Relaxed structures: I4/mmm VNi3(112) on P63/mmc AuSn(0001)

3 cells of VNi3(112) on 4 of AuSn(0001), with [11-1] along [11-20]; the film is strained by +1.6% and +0.2% in the plane and −0.4% along its normal. The learned potential PET-MAD placed the film on the substrate, for up to three pairs of terminations. DFT then relaxed up to 6 Å on each side of the interface, with the rest of the substrate held and the rest of the film rigid, and the same atoms of each slab alone.

The interface (20 Au, 54 Ni, 20 Sn and 18 V atoms), relaxed in r2SCAN+rVV10:
112
Lattice="4.3343 0 0 0 15.0144 0 0 0 38.4" pbc="T T F"
Au 2.161 3.743 6.914
Au 4.328 7.496 6.914
Au 2.161 11.25 6.914
Au 4.328 15.003 6.914
Sn 2.163 1.244 8.085
Sn 4.33 4.998 8.085
Sn 2.163 8.751 8.085
Sn 4.33 12.505 8.085
Au 0.003 0.003 9.723
Au 2.17 3.757 9.723
Au 0.003 7.511 9.723
Au 2.17 11.264 9.723
Sn 0.002 2.504 11.082
Sn 2.169 6.258 11.082
Sn 0.002 10.011 11.082
Sn 2.169 13.765 11.082
Au 0 0 12.522
Au 2.167 3.754 12.522
Au 0 7.507 12.522
Au 2.167 11.261 12.522
Sn 2.167 1.251 13.919
Sn 0 5.005 13.919
Sn 2.167 8.758 13.919
Sn 0 12.512 13.919
Au 4.305 7.523 15.248
Au 2.098 3.713 15.318
Au 2.204 11.332 15.353
Au 0.058 14.96 15.437
Sn 2.074 6.261 16.563
Sn 0.076 10.017 16.608
Sn 4.281 2.443 16.658
Sn 2.223 13.834 16.764
Au 4.126 7.489 18.012
Au 2.185 3.869 18.143
Au 2.359 11.063 18.192
Au 3.325 14.721 19.171
Sn 1.245 1.519 19.279
Sn 4.325 5.071 19.279
Sn 1.92 8.515 19.283
Sn 0.23 12.236 19.375
Ni 0.037 8.622 21.42
Ni 2.146 12.383 21.404
Ni 4.306 1.112 21.451
Ni 2.172 2.389 21.495
Ni 0.014 3.614 21.474
V 2.179 4.855 21.457
Ni 0.036 6.115 21.537
Ni 2.213 7.329 21.506
V 2.185 9.95 21.535
Ni 4.322 13.642 21.49
V 2.139 14.883 21.546
Ni 4.317 11.112 21.563
V 0.763 2.367 23.432
V 0.789 7.387 23.43
V 0.78 12.392 23.438
Ni 2.915 1.113 23.476
Ni 2.929 3.627 23.468
Ni 0.773 4.859 23.469
Ni 2.93 6.106 23.479
Ni 2.936 8.64 23.462
Ni 0.753 9.863 23.47
Ni 2.916 11.146 23.522
Ni 2.914 13.636 23.476
Ni 0.739 14.89 23.476
Ni 1.5 1.12 25.482
Ni 3.676 2.37 25.483
Ni 1.506 3.619 25.478
V 3.673 4.871 25.506
Ni 1.504 6.125 25.478
Ni 3.679 7.379 25.479
Ni 1.508 8.629 25.48
V 3.665 9.88 25.514
Ni 1.493 11.133 25.488
Ni 3.675 12.391 25.497
Ni 1.499 13.632 25.482
V 3.663 14.884 25.512
Ni 0.1 1.117 27.497
V 2.267 2.372 27.474
Ni 0.1 3.623 27.497
Ni 2.26 4.875 27.489
Ni 0.1 6.122 27.497
V 2.267 7.376 27.474
Ni 0.1 8.628 27.497
Ni 2.26 9.88 27.489
Ni 0.1 11.127 27.497
V 2.267 12.381 27.474
Ni 0.1 13.633 27.497
Ni 2.26 14.885 27.489
Ni 3.019 1.128 29.483
Ni 0.855 2.372 29.511
Ni 3.019 3.613 29.483
V 0.834 4.874 29.547
Ni 3.019 6.133 29.483
Ni 0.855 7.377 29.511
Ni 3.019 8.618 29.483
V 0.834 9.879 29.547
Ni 3.019 11.138 29.483
Ni 0.855 12.382 29.511
Ni 3.019 13.623 29.483
V 0.834 14.884 29.547
V 3.776 2.373 31.408
V 3.776 7.377 31.408
V 3.776 12.382 31.408
Ni 1.583 1.103 31.478
Ni 1.582 3.642 31.478
Ni 3.758 4.875 31.498
Ni 1.583 6.108 31.478
Ni 1.582 8.646 31.478
Ni 3.758 9.879 31.498
Ni 1.583 11.113 31.478
Ni 1.582 13.651 31.478
Ni 3.758 14.884 31.498

The strained slab of I4/mmm VNi3(112) alone (54 Ni and 18 V atoms), relaxed in r2SCAN+rVV10:
72
Lattice="4.3343 0 0 0 15.0144 0 0 0 23.04" pbc="T T F"
Ni 3.045 1.093 6.524
Ni 3.045 3.676 6.524
Ni 0.847 4.887 6.485
Ni 3.045 6.098 6.524
Ni 3.045 8.681 6.524
Ni 0.847 9.892 6.485
Ni 3.045 11.103 6.524
Ni 3.045 13.686 6.524
Ni 0.847 14.897 6.485
V 0.85 2.385 6.605
V 0.85 7.389 6.605
V 0.851 12.394 6.605
V 3.794 4.887 8.44
V 3.794 9.892 8.44
V 3.794 14.897 8.44
Ni 1.597 1.132 8.521
Ni 3.763 2.385 8.489
Ni 1.597 3.638 8.521
Ni 1.597 6.136 8.521
Ni 3.763 7.39 8.489
Ni 1.597 8.642 8.521
Ni 1.597 11.141 8.521
Ni 3.763 12.394 8.489
Ni 1.597 13.647 8.521
Ni 0.177 1.13 10.511
V 2.343 2.384 10.541
Ni 0.177 3.639 10.511
Ni 2.357 4.887 10.523
Ni 0.177 6.135 10.511
V 2.343 7.389 10.541
Ni 0.177 8.644 10.511
Ni 2.357 9.892 10.523
Ni 0.177 11.14 10.511
V 2.343 12.394 10.541
Ni 0.177 13.649 10.511
Ni 2.357 14.896 10.523
Ni 3.118 1.134 12.526
Ni 0.944 2.386 12.518
Ni 3.118 3.633 12.526
V 0.951 4.887 12.502
Ni 3.118 6.139 12.526
Ni 0.944 7.391 12.518
Ni 3.118 8.638 12.526
V 0.951 9.892 12.502
Ni 3.118 11.144 12.526
Ni 0.944 12.396 12.518
Ni 3.118 13.643 12.526
V 0.951 14.897 12.502
Ni 1.702 1.124 14.511
Ni 1.703 3.644 14.512
Ni 3.873 4.888 14.54
Ni 1.702 6.129 14.511
Ni 1.703 8.649 14.512
Ni 3.873 9.893 14.54
Ni 1.702 11.134 14.511
Ni 1.703 13.653 14.512
Ni 3.873 14.897 14.54
V 3.853 2.385 14.576
V 3.853 7.39 14.576
V 3.853 12.395 14.576
V 2.459 4.888 16.437
V 2.459 9.893 16.437
V 2.459 14.898 16.437
Ni 0.265 1.153 16.506
Ni 2.442 2.385 16.527
Ni 0.267 3.619 16.507
Ni 0.265 6.157 16.506
Ni 2.442 7.39 16.527
Ni 0.267 8.624 16.507
Ni 0.265 11.162 16.506
Ni 2.442 12.395 16.527
Ni 0.267 13.629 16.507

The interface (20 Au, 54 Ni, 20 Sn and 18 V atoms), relaxed in r2SCAN+rVV10:
112
Lattice="4.3343 0 0 0 15.0144 0 0 0 38.4" pbc="T T F"
Sn 2.16 1.251 6.991
Sn 4.328 5.005 6.991
Sn 2.16 8.759 6.991
Sn 4.328 12.512 6.991
Au 4.328 0 8.177
Au 2.161 3.754 8.177
Au 4.328 7.508 8.177
Au 2.161 11.261 8.177
Sn 4.331 2.502 9.625
Sn 2.164 6.256 9.625
Sn 4.331 10.009 9.625
Sn 2.164 13.763 9.625
Au 4.332 0 11.055
Au 2.165 3.753 11.055
Au 4.332 7.507 11.055
Au 2.165 11.26 11.055
Sn 2.167 1.251 12.463
Sn 0 5.005 12.463
Sn 2.167 8.758 12.463
Sn 0 12.512 12.463
Au 0 0 13.86
Au 2.167 3.754 13.86
Au 0 7.507 13.86
Au 2.167 11.261 13.86
Sn 0.011 2.545 15.235
Sn 0.038 10.038 15.247
Sn 2.158 6.227 15.323
Sn 2.103 13.829 15.326
Au 4.218 0.072 16.648
Au 2.193 3.738 16.615
Au 2.243 11.425 16.643
Au 4.328 7.36 16.675
Sn 2.147 8.831 17.665
Sn 1.956 1.373 18.093
Sn 3.48 12.661 18.873
Sn 4.044 5.528 19
Au 1.298 11.01 19.223
Au 1.853 3.84 19.262
Au 4.303 8.373 19.312
Au 4.094 0.317 19.351
Ni 3.028 11.128 21.341
V 0.843 2.329 21.373
Ni 3.082 3.588 21.449
Ni 0.879 4.886 21.381
Ni 3.037 6.104 21.363
Ni 2.981 8.615 21.43
Ni 0.833 9.794 21.393
V 0.854 12.399 21.432
Ni 3.059 13.647 21.351
Ni 3.015 1.12 21.456
V 0.89 7.32 21.513
Ni 0.906 14.866 21.483
V 3.774 9.872 23.338
Ni 1.613 1.13 23.425
Ni 3.786 2.362 23.398
Ni 1.609 3.6 23.394
V 3.795 4.862 23.357
Ni 1.615 6.101 23.423
Ni 3.748 7.357 23.385
Ni 1.586 8.608 23.417
Ni 1.601 11.115 23.366
Ni 3.774 12.367 23.351
Ni 1.633 13.61 23.413
V 3.797 14.876 23.379
Ni 0.184 1.107 25.411
V 2.354 2.363 25.435
Ni 0.188 3.616 25.403
Ni 2.36 4.855 25.416
Ni 0.182 6.114 25.407
V 2.344 7.365 25.448
Ni 0.175 8.62 25.404
Ni 2.355 9.873 25.404
Ni 0.184 11.119 25.386
V 2.353 12.364 25.429
Ni 0.182 13.616 25.398
Ni 2.359 14.87 25.417
Ni 3.118 1.109 27.42
Ni 0.944 2.361 27.412
Ni 3.118 3.609 27.42
V 0.951 4.863 27.396
Ni 3.118 6.114 27.42
Ni 0.944 7.366 27.412
Ni 3.118 8.613 27.42
V 0.951 9.867 27.396
Ni 3.118 11.119 27.42
Ni 0.944 12.371 27.412
Ni 3.118 13.618 27.42
V 0.951 14.872 27.396
Ni 1.702 1.099 29.406
Ni 1.703 3.619 29.406
Ni 3.873 4.863 29.434
Ni 1.702 6.104 29.406
Ni 1.703 8.624 29.406
Ni 3.873 9.868 29.434
Ni 1.702 11.109 29.406
Ni 1.703 13.629 29.406
Ni 3.873 14.873 29.434
V 3.853 2.361 29.47
V 3.853 7.365 29.47
V 3.853 12.37 29.47
V 2.459 4.864 31.331
V 2.459 9.868 31.331
V 2.459 14.873 31.331
Ni 0.265 1.128 31.401
Ni 2.442 2.361 31.421
Ni 0.267 3.595 31.401
Ni 0.265 6.133 31.401
Ni 2.442 7.366 31.421
Ni 0.267 8.599 31.401
Ni 0.265 11.137 31.401
Ni 2.442 12.37 31.421
Ni 0.267 13.604 31.401
